Relaxed surfaces of Ni2N (P4/mmm)

Miller indices refer to the conventional cell with roughly a = 2.8 Å, c = 3.6 Å. A slab's termination, or an adsorbate's site, needn't be the most stable one. Unless it was free, the lattice is the bulk crystal's, which may come from another functional.

A (110) slab (5 N and 10 Ni atoms), relaxed in RPBE:
15
Lattice="3.6684 0 0 0 4.0188 0 0 0 22.0176" pbc="T T F"
N 1.834 0 6.919
Ni 0 0 7.022
Ni 1.834 2.009 7.054
Ni 1.834 0 8.97
Ni 0 2.009 9.006
N 1.834 2.009 8.997
Ni 0 0 11.009
N 1.834 0 11.009
Ni 1.834 2.009 11.009
Ni 1.834 0 13.047
Ni 0 2.009 13.011
N 1.834 2.009 13.021
Ni 0 0 14.996
Ni 1.834 2.009 14.963
N 1.834 0 15.099

A (110) slab with F added as an adsorbate (1 F, 20 N and 40 Ni atoms), relaxed in RPBE with the first 36 atoms held:
61
Lattice="0 8.0376 0 -7.3368 -4.0188 0 0 0 22.0176" pbc="T T F"
N -5.503 0 5.669
N -1.834 0 5.669
N -5.503 4.019 5.669
N -1.834 4.019 5.669
Ni -5.503 -2.009 5.804
Ni -3.668 0 5.772
Ni 0 0 5.772
Ni -5.503 2.009 5.804
Ni -1.834 2.009 5.804
Ni -3.668 4.019 5.772
Ni 0 4.019 5.772
Ni -1.834 6.028 5.804
N -5.503 -2.009 7.747
Ni -5.503 0 7.72
Ni -1.834 0 7.72
N -5.503 2.009 7.747
N -1.834 2.009 7.747
Ni -5.503 4.019 7.72
Ni -1.834 4.019 7.72
N -1.834 6.028 7.747
Ni -3.668 -2.009 7.756
Ni -3.668 2.009 7.756
Ni 0 2.009 7.756
Ni 0 6.028 7.756
Ni -5.503 -2.009 9.759
N -5.503 0 9.759
Ni -3.668 0 9.759
N -1.834 0 9.759
Ni 0 0 9.759
Ni -5.503 2.009 9.759
Ni -1.834 2.009 9.759
N -5.503 4.019 9.759
Ni -3.668 4.019 9.759
N -1.834 4.019 9.759
Ni 0 4.019 9.759
Ni -1.834 6.028 9.759
Ni -7.332 -2.009 11.729
N -1.832 2.009 11.749
N -5.493 -2.009 11.773
Ni -5.486 0 11.784
Ni -1.85 0.001 11.777
N -5.507 2.009 11.775
Ni -3.668 2.009 11.776
Ni -5.486 4.019 11.784
Ni -1.85 4.017 11.777
Ni -3.659 6.028 11.822
Ni -0.005 6.028 11.766
N -1.83 6.028 11.938
Ni -7.329 -3.96 13.724
Ni -5.581 -2.009 13.712
Ni -7.329 -0.059 13.724
Ni -3.668 0.049 13.699
Ni -5.542 2.01 13.705
Ni -1.752 2.01 13.74
Ni -3.668 3.969 13.699
N -1.833 0.057 13.756
N -1.833 3.962 13.756
N -5.497 -0.003 13.851
N -5.497 4.022 13.851
Ni -1.734 6.028 13.865
F -1.601 6.028 15.684

A (110) slab with F added as an adsorbate (1 F, 20 N and 40 Ni atoms), relaxed in RPBE with the first 36 atoms held:
61
Lattice="0 8.0376 0 -7.3368 -4.0188 0 0 0 22.0176" pbc="T T F"
N -5.503 0 5.669
N -1.834 0 5.669
N -5.503 4.019 5.669
N -1.834 4.019 5.669
Ni -5.503 -2.009 5.804
Ni -3.668 0 5.772
Ni 0 0 5.772
Ni -5.503 2.009 5.804
Ni -1.834 2.009 5.804
Ni -3.668 4.019 5.772
Ni 0 4.019 5.772
Ni -1.834 6.028 5.804
N -5.503 -2.009 7.747
Ni -5.503 0 7.72
Ni -1.834 0 7.72
N -5.503 2.009 7.747
N -1.834 2.009 7.747
Ni -5.503 4.019 7.72
Ni -1.834 4.019 7.72
N -1.834 6.028 7.747
Ni -3.668 -2.009 7.756
Ni -3.668 2.009 7.756
Ni 0 2.009 7.756
Ni 0 6.028 7.756
Ni -5.503 -2.009 9.759
N -5.503 0 9.759
Ni -3.668 0 9.759
N -1.834 0 9.759
Ni 0 0 9.759
Ni -5.503 2.009 9.759
Ni -1.834 2.009 9.759
N -5.503 4.019 9.759
Ni -3.668 4.019 9.759
N -1.834 4.019 9.759
Ni 0 4.019 9.759
Ni -1.834 6.028 9.759
Ni -3.668 -2.01 11.646
Ni -3.668 2.009 11.721
Ni -7.322 -2.009 11.841
Ni -5.553 0.003 11.787
Ni -1.783 0.003 11.787
N -5.513 2.01 11.751
N -1.824 2.01 11.751
Ni -5.555 4.014 11.789
Ni -1.782 4.014 11.789
Ni -0.014 6.028 11.841
N -5.491 -2.009 11.89
N -1.846 6.028 11.89
Ni -0.001 0 13.701
Ni -3.668 0.196 13.723
Ni -5.447 2.011 13.73
Ni -1.889 2.011 13.73
Ni -3.668 3.827 13.722
Ni 0.001 4.018 13.701
Ni -5.076 -2.007 13.77
N -5.505 0.048 13.804
N -1.832 0.048 13.804
N -5.506 3.97 13.805
N -1.831 3.97 13.805
Ni -2.261 6.03 13.77
F -3.668 -2.006 15.3
